Relaxed structures from a DFT study of Ag on Si's site in Si3N4 (P63/m)

They can include metastable forms and reference structures, such as a clean host or a free molecule. Learned potentials proposed many of the starting structures, and made any amorphous part.

A periodic cell (AgN96Si71, charge -1, net moment 2 μB), relaxed in HSE06:
168
Lattice="0 -13.1593 0 11.3963 -6.5797 0 -3.7988 6.5797 11.6104" pbc="T T T"
N 5.156 -4.633 0.625
N 8.616 -15.332 0.732
Si 5.387 -14.68 0.726
Si 10.023 -14.321 0.74
N 5.193 -12.957 0.728
N 1.369 -11.186 0.718
Si -0.217 -10.491 0.728
Si 7.378 -10.492 0.738
N 0.002 -8.781 0.736
N 4.819 -8.753 0.712
N 7.599 -8.782 0.71
Si 1.589 -8.1 0.723
Si 9.187 -8.101 0.724
Si 6.225 -7.736 0.703
N 1.401 -6.38 0.717
N 9.006 -6.377 0.728
Si 3.581 -3.914 0.703
N 1.01 -2.163 0.723
N 3.798 -2.196 0.721
Si 2.419 -1.156 0.728
N 8.955 -11.204 0.767
N 6.213 -6.792 2.144
Si 5.995 -5.062 2.084
N 2.679 -4.339 2.121
N 10.378 -17.563 2.181
Si 7.803 -15.825 2.185
N 6.227 -15.105 2.174
N 2.375 -13.352 2.169
N 10.018 -13.36 2.181
Si 5.175 -12.014 2.181
Si 2.213 -11.631 2.162
Si 9.794 -11.645 2.203
N 3.803 -10.967 2.161
N 6.574 -10.997 2.187
Si 4.013 -9.252 2.165
N 10.023 -8.556 2.17
N 2.431 -8.545 2.171
Si 1.35 -5.421 2.162
Si 8.968 -5.424 2.183
N -0.026 -4.385 2.19
N 7.595 -4.381 2.152
Si 0.21 -2.676 2.173
N 5.039 -4.51 3.293
N 8.612 -15.262 3.617
Si 5.369 -14.691 3.625
Si 10.038 -14.298 3.632
N 5.201 -12.958 3.634
N 1.396 -11.162 3.609
Si -0.193 -10.481 3.62
Si 7.385 -10.502 3.635
N 0.013 -8.766 3.631
N 4.82 -8.76 3.608
N 7.611 -8.8 3.592
Si 1.604 -8.088 3.627
Si 9.188 -8.108 3.62
Si 6.234 -7.75 3.599
N 1.418 -6.364 3.622
N 9.032 -6.388 3.622
Si 3.532 -3.867 3.567
N 1.002 -2.159 3.627
N 3.762 -2.153 3.63
Si 2.394 -1.125 3.627
N 8.962 -11.214 3.652
Si 5.175 -12.009 5.082
Si 2.214 -11.612 5.066
N 3.808 -10.955 5.074
N 6.576 -10.989 5.088
Si 4.031 -9.239 5.079
N 2.443 -8.532 5.08
N 6.294 -6.936 5.078
N -1.373 -6.779 5.089
Si 1.399 -5.416 5.08
Si 9.03 -5.444 5.077
Si -1.58 -5.063 5.093
Ag 5.865 -4.948 5.08
N 0.007 -4.384 5.084
N 2.791 -4.385 5.078
N 7.829 -4.281 5.084
Si 0.204 -2.67 5.077
Si 7.839 -2.606 5.084
N -1.385 -1.985 5.078
N 6.214 -1.982 5.08
N 2.354 -0.174 5.071
N -0.945 2.14 5.073
N 5.203 -12.959 6.53
N 1.395 -11.162 6.521
N 8.963 -11.213 6.536
Si -0.193 -10.48 6.526
Si 7.385 -10.501 6.54
N 0.013 -8.765 6.533
N 4.82 -8.76 6.549
Si 1.604 -8.088 6.533
Si 9.188 -8.108 6.536
Si -1.359 -7.716 6.545
N 1.416 -6.364 6.537
N 9.032 -6.388 6.533
N 1.002 -2.16 6.526
N 3.762 -2.154 6.519
Si 5.37 -1.533 6.536
Si 2.395 -1.126 6.516
N 8.612 -15.26 6.552
N 7.61 -8.799 6.57
Si 6.234 -7.749 6.557
Si 3.533 -3.867 6.589
N 5.041 -4.506 6.867
Si 5.177 -12.016 7.984
N 3.804 -10.969 7.984
N 6.578 -10.999 7.99
Si 4.013 -9.254 7.992
N 2.432 -8.543 7.988
N -1.383 -6.777 7.999
N 6.213 -6.792 8.012
Si 1.347 -5.421 7.997
Si -1.604 -5.062 7.991
N -0.028 -4.384 7.981
N 7.596 -4.379 8.013
N 2.68 -4.343 8.033
Si 0.209 -2.675 7.981
Si 7.805 -2.664 7.983
N -1.374 -1.977 7.988
N 6.228 -1.946 7.986
N 2.379 -0.196 7.972
Si -2.427 1.158 7.97
Si 2.215 1.526 7.962
N -1.021 2.181 7.963
Si 5.997 -5.061 8.076
Si 7.378 -10.49 9.441
N 0.001 -8.775 9.433
N 4.821 -8.757 9.445
Si 1.59 -8.099 9.437
Si -1.377 -7.734 9.441
N 1.395 -6.378 9.442
N -2.44 -4.62 9.439
N 1.01 -2.164 9.428
N 3.801 -2.202 9.423
Si -2.211 -1.519 9.432
Si 5.387 -1.524 9.434
Si 2.424 -1.162 9.413
N -2.39 0.204 9.426
N 5.199 0.2 9.437
N 1.368 1.973 9.394
Si -0.217 2.671 9.416
N -2.782 4.413 9.438
N 7.599 -8.78 9.453
Si 6.223 -7.735 9.453
N 5.156 -4.636 9.535
Si 3.582 -3.919 9.451
Si 2.206 1.509 10.828
Si 5.17 -12.011 10.887
N 3.795 -10.969 10.868
N 6.571 -10.99 10.89
Si 4.01 -9.255 10.892
N 2.429 -8.543 10.886
N -1.406 -6.784 10.889
N 6.205 -6.794 10.91
Si 1.37 -5.426 10.891
Si -1.595 -5.062 10.883
Si 6.004 -5.073 10.944
N -0.008 -4.385 10.877
N 2.764 -4.404 10.905
N 7.593 -4.389 10.911
Si 0.21 -2.67 10.876
Si 7.807 -2.673 10.886
N -1.374 -1.969 10.883
N 6.224 -1.968 10.885
N 2.405 -0.214 10.855
Si -2.425 1.153 10.876
N -1.032 2.178 10.858

A periodic cell (AgN96Si71, charge -2, net moment 1 μB), relaxed in HSE06:
168
Lattice="0 -13.1593 0 11.3963 -6.5797 0 -3.7988 6.5797 11.6104" pbc="T T T"
N 5.066 -8.757 0.394
N -0.068 -8.774 0.647
N 8.579 -15.305 0.746
Si 5.385 -14.7 0.727
Si 9.989 -14.303 0.724
N 5.26 -12.987 0.713
N 1.338 -11.215 0.719
N 8.976 -11.179 0.727
Si -0.226 -10.481 0.715
Si 7.38 -10.46 0.726
N 7.684 -8.764 0.735
Si 1.539 -8.112 0.713
Si 9.244 -8.087 0.728
Si 6.3 -7.723 0.673
N 1.376 -6.372 0.701
N 9.033 -6.365 0.725
N 5.175 -4.628 0.721
Si 3.588 -3.929 0.727
N 1.039 -2.222 0.703
N 3.795 -2.212 0.728
Si 2.413 -1.174 0.72
N 10.365 -17.541 2.177
Si 7.79 -15.835 2.188
N 6.201 -15.162 2.185
N 2.303 -13.424 2.173
N 9.977 -13.362 2.183
Si 5.204 -12.051 2.18
Si 2.169 -11.682 2.177
Si 9.801 -11.636 2.179
N 3.761 -11.22 2.181
N 6.598 -11.008 2.177
Ag 4.085 -9.208 2.18
N 2.147 -8.55 2.176
N 10.097 -8.514 2.17
N 6.231 -6.801 2.176
Si 1.372 -5.462 2.177
Si 8.981 -5.418 2.175
Si 6.011 -5.092 2.177
N 0.003 -4.401 2.172
N 2.783 -4.438 2.178
N 7.595 -4.389 2.181
Si 0.244 -2.698 2.166
N 8.58 -15.305 3.631
Si 5.387 -14.7 3.642
Si 9.99 -14.303 3.641
N 5.261 -12.988 3.648
N 1.338 -11.216 3.634
N 8.975 -11.18 3.629
Si -0.225 -10.48 3.638
Si 7.378 -10.46 3.628
N 7.683 -8.764 3.608
Si 1.54 -8.111 3.638
Si 9.243 -8.087 3.613
N 9.033 -6.364 3.624
N 5.176 -4.625 3.632
Si 3.589 -3.93 3.629
N 1.039 -2.221 3.628
N 3.796 -2.212 3.633
Si 2.414 -1.175 3.626
N -0.066 -8.774 3.709
Si 6.299 -7.724 3.678
N 1.376 -6.371 3.652
N 5.068 -8.76 3.964
Si 5.185 -12.006 5.076
Si 2.218 -11.633 5.066
N 3.806 -10.969 5.113
N 6.612 -11.024 5.086
Si 4.034 -9.235 5.13
N 2.413 -8.559 5.093
N -1.43 -6.772 5.092
N 6.305 -6.726 5.123
Si 1.371 -5.431 5.089
Si 8.973 -5.425 5.08
Si -1.6 -5.051 5.082
Si 6.029 -5.041 5.09
N -0.006 -4.39 5.092
N 2.782 -4.419 5.086
N 7.613 -4.362 5.077
Si 0.218 -2.684 5.07
Si 7.808 -2.657 5.087
N -1.348 -1.954 5.076
N 6.213 -1.994 5.098
N 2.396 -0.208 5.065
N -1.028 2.172 5.093
N 8.614 -15.316 6.535
N 5.208 -12.958 6.536
N 1.372 -11.194 6.526
N 8.974 -11.176 6.54
Si -0.209 -10.486 6.532
Si 7.383 -10.488 6.528
N 7.586 -8.774 6.515
Si 1.595 -8.105 6.537
Si 9.176 -8.101 6.514
Si -1.374 -7.724 6.537
Si 6.204 -7.728 6.531
N 1.401 -6.378 6.543
N 9.014 -6.376 6.528
N 5.176 -4.6 6.535
Si 3.587 -3.91 6.534
N 1.027 -2.175 6.502
N 3.795 -2.195 6.534
Si 5.384 -1.52 6.539
Si 2.421 -1.148 6.52
N -0.004 -8.771 6.557
N 4.793 -8.723 6.622
Si 0.203 -2.663 7.94
Si 5.176 -12.004 7.982
N 3.798 -10.962 8.009
N 6.58 -10.989 7.981
Si 3.999 -9.242 8.03
N 2.408 -8.558 8.004
N -1.408 -6.775 7.988
N 6.199 -6.775 7.994
Si 1.375 -5.427 7.99
Si 6.013 -5.058 7.983
Si -1.589 -5.049 7.988
N 0.001 -4.382 7.969
N 2.785 -4.416 7.983
N 7.604 -4.382 7.97
Si 7.81 -2.669 7.978
N -1.389 -1.977 7.957
N 6.224 -1.97 7.987
N 2.402 -0.2 7.965
Si -2.417 1.149 7.975
Si 2.211 1.519 7.976
N -1.017 2.172 7.983
N 0.997 -2.143 9.346
Si 7.385 -10.486 9.431
N -0.01 -8.773 9.444
N 7.592 -8.771 9.41
Si 1.578 -8.1 9.443
Si -1.379 -7.725 9.437
Si 6.219 -7.725 9.439
N 1.404 -6.378 9.438
N -2.428 -4.612 9.438
N 5.181 -4.594 9.428
Si 3.589 -3.91 9.436
N 3.796 -2.195 9.433
Si -2.206 -1.527 9.424
Si 5.385 -1.519 9.437
Si 2.41 -1.149 9.429
N -2.393 0.201 9.421
N 5.217 0.204 9.429
N 1.372 1.974 9.427
Si -0.212 2.671 9.434
N -2.772 4.404 9.422
N 4.812 -8.734 9.468
Si 0.235 -2.654 10.837
N 2.51 -0.148 10.837
Si 5.173 -12.005 10.879
N 6.57 -10.989 10.871
N 3.812 -10.943 10.897
Si 4.006 -9.237 10.905
N 2.409 -8.576 10.884
N -1.409 -6.787 10.891
N 6.17 -6.771 10.886
Si 1.386 -5.424 10.895
Si -1.582 -5.051 10.897
Si 6 -5.052 10.886
N 0.007 -4.388 10.858
N 2.814 -4.443 10.878
N 7.594 -4.389 10.858
Si 7.818 -2.685 10.867
N -1.386 -1.979 10.869
N 6.255 -1.952 10.873
Si -2.426 1.148 10.874
Si 2.229 1.537 10.873
N -1.018 2.163 10.88

A periodic cell (AgN96Si71, charge -3), relaxed in HSE06:
168
Lattice="0 -13.1593 0 11.3963 -6.5797 0 -3.7988 6.5797 11.6104" pbc="T T T"
N 5.127 -8.794 0.35
N -0.076 -8.773 0.627
N 8.571 -15.295 0.746
Si 5.384 -14.692 0.729
Si 9.988 -14.302 0.722
N 5.278 -12.988 0.71
N 1.337 -11.222 0.72
N 8.978 -11.173 0.724
Si -0.216 -10.48 0.715
Si 7.369 -10.453 0.731
N 7.701 -8.758 0.738
Si 1.536 -8.111 0.72
Si 9.254 -8.083 0.73
Si 6.306 -7.727 0.676
N 1.371 -6.366 0.694
N 9.044 -6.359 0.725
N 5.176 -4.625 0.722
Si 3.589 -3.927 0.728
N 1.042 -2.243 0.696
N 3.793 -2.21 0.729
Si 2.403 -1.177 0.728
N 10.366 -17.531 2.177
Si 7.786 -15.827 2.188
N 6.195 -15.167 2.185
N 2.245 -13.445 2.174
N 9.976 -13.362 2.182
Si 5.172 -12.027 2.181
Si 2.21 -11.678 2.178
Si 9.796 -11.634 2.179
N 3.762 -11.232 2.184
N 6.612 -11.019 2.177
Ag 4.124 -9.028 2.183
N 2.096 -8.55 2.175
N 10.113 -8.504 2.17
N 6.26 -6.789 2.175
Si 1.372 -5.469 2.177
Si 8.986 -5.411 2.175
Si 6.017 -5.089 2.176
N 0.002 -4.406 2.172
N 2.783 -4.44 2.178
N 7.6 -4.382 2.181
Si 0.25 -2.704 2.166
N 8.573 -15.296 3.632
Si 5.385 -14.693 3.642
Si 9.989 -14.302 3.642
N 1.337 -11.223 3.636
N 8.976 -11.174 3.632
Si -0.215 -10.48 3.638
Si 7.367 -10.452 3.624
N 7.699 -8.758 3.603
Si 1.538 -8.111 3.631
Si 9.252 -8.083 3.611
N 9.043 -6.359 3.624
N 5.178 -4.622 3.631
Si 3.589 -3.927 3.628
N 1.042 -2.243 3.635
N 3.794 -2.211 3.635
Si 2.404 -1.177 3.621
N 5.28 -12.99 3.653
N -0.074 -8.773 3.729
Si 6.304 -7.728 3.674
N 1.372 -6.366 3.659
N 5.131 -8.798 4.013
Si 5.189 -12.007 5.072
Si 2.22 -11.637 5.06
N 3.806 -10.977 5.13
N 6.623 -11.037 5.09
Si 4.034 -9.244 5.118
N 2.415 -8.556 5.093
N -1.434 -6.77 5.094
N 6.314 -6.717 5.12
Si 1.371 -5.43 5.092
Si 8.976 -5.422 5.079
Si -1.604 -5.049 5.082
Si 6.033 -5.038 5.087
N -0.009 -4.392 5.101
N 2.784 -4.419 5.088
N 7.617 -4.357 5.076
Si 0.218 -2.69 5.073
Si 7.807 -2.654 5.086
N -1.343 -1.95 5.078
N 6.209 -2 5.101
N 2.391 -0.215 5.066
N -1.026 2.174 5.095
N 8.614 -15.313 6.535
N 5.21 -12.96 6.539
N 1.373 -11.199 6.527
N 8.976 -11.174 6.544
Si -0.205 -10.486 6.531
Si 7.383 -10.489 6.527
N 7.583 -8.774 6.511
Si 1.599 -8.105 6.535
Si 9.172 -8.102 6.511
Si -1.372 -7.724 6.538
Si 6.194 -7.733 6.517
N 1.402 -6.378 6.546
N 9.016 -6.375 6.526
N 5.177 -4.599 6.534
Si 3.588 -3.91 6.534
N 1.027 -2.179 6.504
N 3.795 -2.196 6.537
Si 5.382 -1.52 6.54
Si 2.419 -1.149 6.522
N -0.002 -8.77 6.562
N 4.783 -8.723 6.627
Si 0.2 -2.664 7.941
Si 5.177 -12.005 7.982
N 3.798 -10.964 8.017
N 6.581 -10.989 7.982
Si 3.997 -9.243 8.031
N 2.405 -8.56 8.006
N -1.408 -6.776 7.99
N 6.198 -6.778 7.988
Si 1.376 -5.428 7.993
Si 6.015 -5.062 7.98
Si -1.588 -5.049 7.991
N 0.002 -4.383 7.967
N 2.787 -4.418 7.983
N 7.605 -4.383 7.965
Si 7.809 -2.67 7.977
N -1.392 -1.978 7.953
N 6.223 -1.971 7.988
N 2.4 -0.204 7.969
Si -2.416 1.149 7.973
Si 2.212 1.515 7.976
N -1.016 2.172 7.983
N 0.988 -2.142 9.343
Si 7.387 -10.485 9.432
N -0.012 -8.774 9.444
N 7.593 -8.77 9.404
Si 1.576 -8.1 9.444
Si -1.38 -7.726 9.44
Si 6.219 -7.725 9.435
N 1.405 -6.379 9.438
N -2.427 -4.614 9.44
N 5.185 -4.591 9.423
Si 3.59 -3.911 9.437
N 3.794 -2.196 9.435
Si -2.202 -1.528 9.426
Si 5.383 -1.519 9.439
Si 2.401 -1.154 9.441
N -2.392 0.202 9.417
N 5.219 0.205 9.43
N 1.372 1.973 9.427
Si -0.211 2.671 9.434
N -2.771 4.401 9.419
N 4.81 -8.733 9.47
N 0.007 -4.395 10.845
N 7.592 -4.392 10.847
N 2.52 -0.14 10.838
Si 5.176 -12.002 10.88
N 6.571 -10.987 10.87
N 3.816 -10.939 10.9
Si 4.004 -9.234 10.906
N 2.404 -8.583 10.883
N -1.415 -6.792 10.893
N 6.166 -6.77 10.881
Si 1.389 -5.425 10.902
Si -1.58 -5.052 10.907
Si 5.996 -5.051 10.886
N 2.825 -4.455 10.874
Si 0.236 -2.662 10.851
Si 7.819 -2.69 10.864
N -1.385 -1.976 10.869
N 6.26 -1.947 10.872
Si -2.426 1.149 10.872
Si 2.233 1.539 10.874
N -1.016 2.162 10.879

A periodic cell (AgN96Si71, charge -1, net moment 2 μB), relaxed in DD-r2SCAN (24.8% exact exchange):
168
Lattice="0 -13.1054 0 11.3496 -6.5527 0 -3.7832 6.5527 11.5686" pbc="T T T"
N 5.137 -4.615 0.621
N 8.58 -15.27 0.729
Si 5.364 -14.617 0.723
Si 9.981 -14.264 0.737
N 5.172 -12.901 0.725
N 1.367 -11.141 0.716
Si -0.212 -10.448 0.725
Si 7.351 -10.45 0.735
N 0.003 -8.745 0.733
N 4.798 -8.718 0.71
N 7.569 -8.746 0.708
Si 1.583 -8.064 0.721
Si 9.149 -8.065 0.721
Si 6.199 -7.706 0.7
N 1.396 -6.351 0.714
N 8.969 -6.348 0.725
Si 3.57 -3.898 0.7
N 1.005 -2.155 0.721
N 3.784 -2.186 0.718
Si 2.408 -1.153 0.725
N 8.921 -11.159 0.764
N 6.19 -6.766 2.135
Si 5.973 -5.044 2.075
N 7.566 -4.362 2.145
N 2.671 -4.32 2.112
N 10.338 -17.49 2.173
Si 7.769 -15.759 2.177
N 6.2 -15.042 2.166
N 2.366 -13.299 2.161
N 9.977 -13.307 2.173
Si 5.156 -11.962 2.173
Si 2.206 -11.585 2.155
Si 9.756 -11.599 2.195
N 3.788 -10.921 2.154
N 6.55 -10.95 2.18
Si 3.996 -9.213 2.158
N 2.42 -8.508 2.164
N 9.98 -8.52 2.161
Si 1.347 -5.396 2.153
Si 8.934 -5.399 2.175
N -0.025 -4.366 2.182
Si 0.207 -2.664 2.165
N 5.019 -4.494 3.276
N 8.575 -15.2 3.604
Si 5.346 -14.629 3.611
Si 9.997 -14.241 3.619
N 5.181 -12.903 3.621
N 8.929 -11.168 3.639
N 1.393 -11.117 3.596
Si 7.358 -10.457 3.622
Si -0.189 -10.438 3.607
N 7.58 -8.762 3.581
N 0.014 -8.73 3.618
N 4.799 -8.723 3.596
Si 1.598 -8.052 3.614
Si 9.15 -8.073 3.607
Si 6.208 -7.716 3.587
N 8.996 -6.359 3.608
N 1.413 -6.335 3.609
Si 3.521 -3.852 3.552
N 0.997 -2.151 3.614
N 3.746 -2.144 3.616
Si 2.383 -1.122 3.613
Si 2.207 -11.567 5.048
Si 7.805 -15.697 5.065
Si 5.157 -11.957 5.064
N 3.794 -10.91 5.055
N 6.552 -10.942 5.069
Si 4.013 -9.199 5.06
N 2.432 -8.495 5.061
N 6.268 -6.903 5.06
N -1.367 -6.752 5.07
Si 1.396 -5.391 5.061
Si 8.997 -5.423 5.059
Si -1.572 -5.043 5.074
Ag 5.838 -4.919 5.061
N 0.009 -4.365 5.065
N 2.785 -4.367 5.059
N 7.803 -4.262 5.065
Si 0.201 -2.658 5.058
N -1.381 -1.976 5.06
N 6.184 -1.979 5.062
N 2.346 -0.175 5.053
N -0.939 2.134 5.054
N 8.575 -15.198 6.528
N 5.183 -12.903 6.506
N 8.929 -11.167 6.512
N 1.393 -11.117 6.497
Si 7.358 -10.457 6.516
Si -0.189 -10.437 6.502
N 7.579 -8.762 6.545
N 0.014 -8.728 6.509
N 4.8 -8.724 6.525
Si 1.598 -8.052 6.509
Si 9.149 -8.073 6.512
Si -1.354 -7.686 6.521
Si 6.207 -7.715 6.533
N 8.996 -6.359 6.509
N 1.411 -6.335 6.514
N 0.996 -2.152 6.502
N 3.747 -2.145 6.496
Si 5.347 -1.524 6.513
Si 2.384 -1.123 6.493
Si 3.522 -3.852 6.566
N 5.022 -4.491 6.846
N 2.37 -0.197 7.943
Si -2.415 1.155 7.942
Si 2.208 1.518 7.933
N -1.014 2.173 7.933
Si 5.158 -11.964 7.955
N 6.554 -10.952 7.961
N 3.79 -10.923 7.954
Si 3.996 -9.215 7.962
N 2.421 -8.507 7.959
N -1.377 -6.751 7.97
N 6.19 -6.766 7.984
Si 1.345 -5.396 7.969
Si -1.596 -5.044 7.961
Si 5.974 -5.043 8.048
N -0.027 -4.365 7.952
N 7.567 -4.361 7.983
N 2.671 -4.323 8.005
Si 0.206 -2.663 7.952
Si 7.771 -2.652 7.954
N -1.371 -1.967 7.959
N 6.201 -1.937 7.957
Si 7.351 -10.447 9.407
N 0.002 -8.739 9.398
N 4.8 -8.722 9.411
N 7.569 -8.744 9.419
Si 1.583 -8.063 9.403
Si -1.372 -7.704 9.407
Si 6.197 -7.706 9.419
N 1.39 -6.349 9.408
N -2.427 -4.602 9.405
Si 3.571 -3.903 9.417
N 1.005 -2.156 9.394
N 3.786 -2.193 9.39
Si -2.202 -1.51 9.398
Si 5.365 -1.515 9.4
Si 2.413 -1.159 9.379
N -2.38 0.206 9.392
N 5.178 0.202 9.403
N 1.366 1.964 9.359
Si -0.213 2.66 9.381
N -2.772 4.394 9.404
N 5.138 -4.618 9.502
Si 5.151 -11.959 10.847
N 3.78 -10.924 10.828
N 2.418 -8.507 10.847
N -1.399 -6.758 10.85
Si -1.586 -5.044 10.843
N -0.007 -4.366 10.838
Si 0.207 -2.658 10.837
Si 7.773 -2.662 10.847
N -1.37 -1.959 10.844
N 6.198 -1.959 10.845
N 2.397 -0.215 10.816
Si -2.412 1.15 10.837
Si 2.199 1.5 10.788
N -1.025 2.171 10.818
N 6.547 -10.943 10.851
Si 3.992 -9.216 10.853
N 6.181 -6.768 10.87
Si 1.367 -5.401 10.852
Si 5.982 -5.054 10.904
N 2.755 -4.384 10.867
N 7.563 -4.37 10.871

A periodic cell (AgN96Si71, charge -2, net moment 1 μB), relaxed in DD-r2SCAN (24.8% exact exchange):
168
Lattice="0 -13.1054 0 11.3496 -6.5527 0 -3.7832 6.5527 11.5686" pbc="T T T"
N 5.04 -8.72 0.389
N -0.068 -8.74 0.645
N 8.541 -15.245 0.743
Si 5.362 -14.639 0.725
Si 9.946 -14.249 0.722
N 5.239 -12.934 0.71
N 1.335 -11.171 0.716
N 8.942 -11.137 0.725
Si -0.223 -10.439 0.712
Si 7.353 -10.42 0.723
N 7.652 -8.73 0.732
Si 1.531 -8.077 0.711
Si 9.204 -8.053 0.725
Si 6.27 -7.696 0.669
N 1.369 -6.344 0.698
N 8.995 -6.338 0.722
N 5.156 -4.612 0.719
Si 3.576 -3.916 0.724
N 1.032 -2.215 0.7
N 3.779 -2.204 0.726
Si 2.401 -1.173 0.718
N 10.324 -17.47 2.169
Si 7.755 -15.772 2.18
N 6.173 -15.101 2.177
N 2.294 -13.372 2.165
N 9.936 -13.312 2.175
Si 5.187 -12.003 2.172
Si 2.161 -11.638 2.169
Si 9.762 -11.593 2.171
N 3.747 -11.179 2.174
N 6.572 -10.961 2.169
Ag 4.068 -9.175 2.172
N 2.135 -8.51 2.168
N 10.052 -8.48 2.162
N 6.203 -6.778 2.168
Si 1.368 -5.439 2.169
Si 8.946 -5.395 2.167
Si 5.987 -5.076 2.169
N 0.003 -4.385 2.164
N 2.773 -4.42 2.17
N 7.564 -4.374 2.173
Si 0.239 -2.687 2.158
N 8.542 -15.246 3.618
Si 5.364 -14.64 3.628
Si 9.947 -14.249 3.627
N 5.241 -12.935 3.635
N 1.335 -11.172 3.621
N 8.94 -11.138 3.616
Si -0.222 -10.439 3.625
Si 7.352 -10.42 3.615
N 7.65 -8.73 3.596
Si 1.532 -8.076 3.625
Si 9.203 -8.053 3.6
N 1.369 -6.343 3.639
N 8.995 -6.337 3.611
N 5.157 -4.609 3.619
Si 3.576 -3.916 3.616
N 1.032 -2.215 3.615
N 3.78 -2.205 3.62
Si 2.402 -1.173 3.612
N -0.066 -8.739 3.695
Si 6.27 -7.696 3.666
N 5.042 -8.723 3.954
Si 2.21 -11.59 5.048
N 2.386 -0.212 5.046
Si 5.166 -11.956 5.058
N 6.586 -10.978 5.067
N 3.79 -10.926 5.095
Si 4.014 -9.199 5.113
N 2.4 -8.524 5.075
N -1.425 -6.749 5.073
N 6.28 -6.702 5.105
Si 1.367 -5.408 5.071
Si 8.938 -5.402 5.062
Si -1.593 -5.035 5.064
Si 6.006 -5.025 5.071
N -0.007 -4.373 5.074
N 2.772 -4.4 5.068
N 7.582 -4.346 5.059
Si 0.214 -2.674 5.051
Si 7.773 -2.648 5.068
N 6.185 -1.987 5.079
N -1.345 -1.947 5.058
N -1.021 2.163 5.074
N 8.577 -15.256 6.511
N 5.187 -12.904 6.512
N 1.368 -11.151 6.503
N 8.939 -11.133 6.516
Si -0.206 -10.445 6.508
Si 7.355 -10.446 6.504
N -0.005 -8.736 6.533
N 7.555 -8.74 6.492
Si 1.586 -8.07 6.514
Si 9.137 -8.066 6.49
Si -1.371 -7.696 6.514
Si 6.177 -7.7 6.508
N 1.395 -6.351 6.519
N 8.977 -6.348 6.504
N 5.157 -4.584 6.512
Si 3.575 -3.896 6.51
N 1.02 -2.169 6.478
N 3.779 -2.188 6.51
Si 5.36 -1.513 6.516
Si 2.409 -1.147 6.496
N 4.771 -8.69 6.6
N 0.001 -4.366 7.94
N 7.573 -4.366 7.941
Si 0.199 -2.653 7.911
Si 7.775 -2.659 7.949
N -1.386 -1.97 7.928
N 2.392 -0.202 7.935
Si -2.406 1.146 7.946
Si 2.203 1.509 7.947
Si 5.156 -11.954 7.953
N 3.783 -10.918 7.98
N 6.554 -10.944 7.952
Si 3.98 -9.205 8.001
N 2.395 -8.523 7.975
N -1.402 -6.752 7.959
N 6.174 -6.751 7.966
Si 1.371 -5.404 7.961
Si -1.582 -5.033 7.959
Si 5.989 -5.041 7.954
N 2.775 -4.398 7.954
N 6.196 -1.963 7.958
N -1.012 2.163 7.954
N 0.991 -2.137 9.31
Si 7.357 -10.444 9.397
N -0.011 -8.739 9.41
N 4.789 -8.702 9.434
N 7.56 -8.736 9.377
Si 1.57 -8.066 9.409
Si -1.376 -7.697 9.403
Si 6.191 -7.697 9.405
N 1.398 -6.351 9.404
N -2.416 -4.596 9.403
N 5.162 -4.577 9.394
Si 3.577 -3.895 9.401
N 3.78 -2.188 9.398
Si -2.199 -1.52 9.389
Si 5.362 -1.511 9.403
Si 2.399 -1.148 9.394
N -2.384 0.202 9.386
N 5.195 0.204 9.395
N 1.368 1.963 9.393
Si -0.209 2.658 9.4
N -2.763 4.384 9.388
Si 5.153 -11.955 10.84
N 6.545 -10.944 10.832
N 2.396 -8.542 10.845
N 6.144 -6.748 10.847
Si 5.976 -5.035 10.847
N 0.006 -4.372 10.82
N 2.804 -4.424 10.839
N 7.562 -4.372 10.819
Si 7.783 -2.674 10.828
Si 0.231 -2.644 10.796
N -1.384 -1.971 10.829
N 6.226 -1.944 10.834
N 2.5 -0.152 10.797
Si -2.415 1.144 10.835
Si 2.221 1.526 10.834
N -1.012 2.154 10.841
N 3.796 -10.899 10.858
Si 3.986 -9.201 10.865
N -1.403 -6.763 10.851
Si 1.382 -5.401 10.856
Si -1.575 -5.034 10.857
